Relaxed crystal structures

MnCoSb2 (P-3m1), relaxed in r2SCAN:
{"group": "P-3m1", "cell": {"a": 4.061, "c": 5.318}, "sites": [["Mn", "1a", 0, 0, 0], ["Co", "1b", 0, 0, 0.5], ["Sb", "2d", "1/3", "2/3", 0.2823]]}

MnCoAs2 (P-3m1), relaxed in r2SCAN:
{"group": "P-3m1", "cell": {"a": 3.702, "c": 5.205}, "sites": [["Mn", "1a", 0, 0, 0], ["Co", "1b", 0, 0, 0.5], ["As", "2d", "1/3", "2/3", 0.2852]]}

Mn2CoAs3 (P63/mmc), relaxed in r2SCAN:
{"group": "P6_3/mmc", "cell": {"a": 3.725, "c": 16.235}, "sites": [["Co", "2a", 0, 0, 0], ["Mn", "4e", 0, 0, 0.1602], ["As", "4f", "1/3", "2/3", 0.0694], ["As", "2d", "1/3", "2/3", 0.75]]}

CoMnTe2 (P-3m1), relaxed in r2SCAN:
{"group": "P-3m1", "cell": {"a": 4.187, "c": 5.647}, "sites": [["Mn", "1a", 0, 0, 0], ["Co", "1b", 0, 0, 0.5], ["Te", "2d", "1/3", "2/3", 0.2689]]}

Mn3CoAs4 (P-3m1), relaxed in r2SCAN:
{"group": "P-3m1", "cell": {"a": 3.727, "c": 10.984}, "sites": [["Co", "1a", 0, 0, 0], ["Mn", "2c", 0, 0, 0.2367], ["Mn", "1b", 0, 0, 0.5], ["As", "2d", "1/3", "2/3", 0.1023], ["As", "2d", "1/3", "2/3", 0.6308]]}

Mn3Co2As5 (P63/mmc), relaxed in r2SCAN:
{"group": "P6_3/mmc", "cell": {"a": 3.715, "c": 26.646}, "sites": [["Mn", "2a", 0, 0, 0], ["Co", "4e", 0, 0, 0.098], ["Mn", "4e", 0, 0, 0.1952], ["As", "4f", "1/3", "2/3", 0.0555], ["As", "4f", "1/3", "2/3", 0.6395], ["As", "2c", "1/3", "2/3", 0.25]]}

MnCoAs2 (P-6m2), relaxed in r2SCAN:
{"group": "P-6m2", "cell": {"a": 3.695, "c": 10.524}, "sites": [["Co", "2g", 0, 0, 0.1182], ["Mn", "2g", 0, 0, 0.3617], ["As", "1c", "1/3", "2/3", 0], ["As", "2i", "2/3", "1/3", 0.2211], ["As", "1d", "1/3", "2/3", 0.5]]}

Mn3Co2As5 (R-3m), relaxed in r2SCAN:
{"group": "R-3m", "cell": {"a": 3.7, "c": 40.413}, "sites": [["Mn", "3a", 0, 0, 0], ["Co", "6c", 0, 0, 0.0644], ["Mn", "6c", 0, 0, 0.1298], ["As", "6c", 0, 0, 0.3701], ["As", "6c", 0, 0, 0.2411], ["As", "3b", 0, 0, 0.5]]}

Mn2CoAs3 (R-3m), relaxed in r2SCAN:
{"group": "R-3m", "cell": {"a": 3.699, "c": 24.766}, "sites": [["Co", "3a", 0, 0, 0], ["Mn", "6c", 0, 0, 0.1066], ["As", "6c", 0, 0, 0.288], ["As", "3b", 0, 0, 0.5]]}

Mn2CoAs3 (P-3m1), relaxed in r2SCAN:
{"group": "P-3m1", "cell": {"a": 3.718, "c": 16.182}, "sites": [["Mn", "1a", 0, 0, 0], ["Co", "2c", 0, 0, 0.1607], ["Mn", "2c", 0, 0, 0.3213], ["Mn", "1b", 0, 0, 0.5], ["As", "2d", "1/3", "2/3", 0.0912], ["As", "2d", "1/3", "2/3", 0.7705], ["As", "2d", "1/3", "2/3", 0.4115]]}
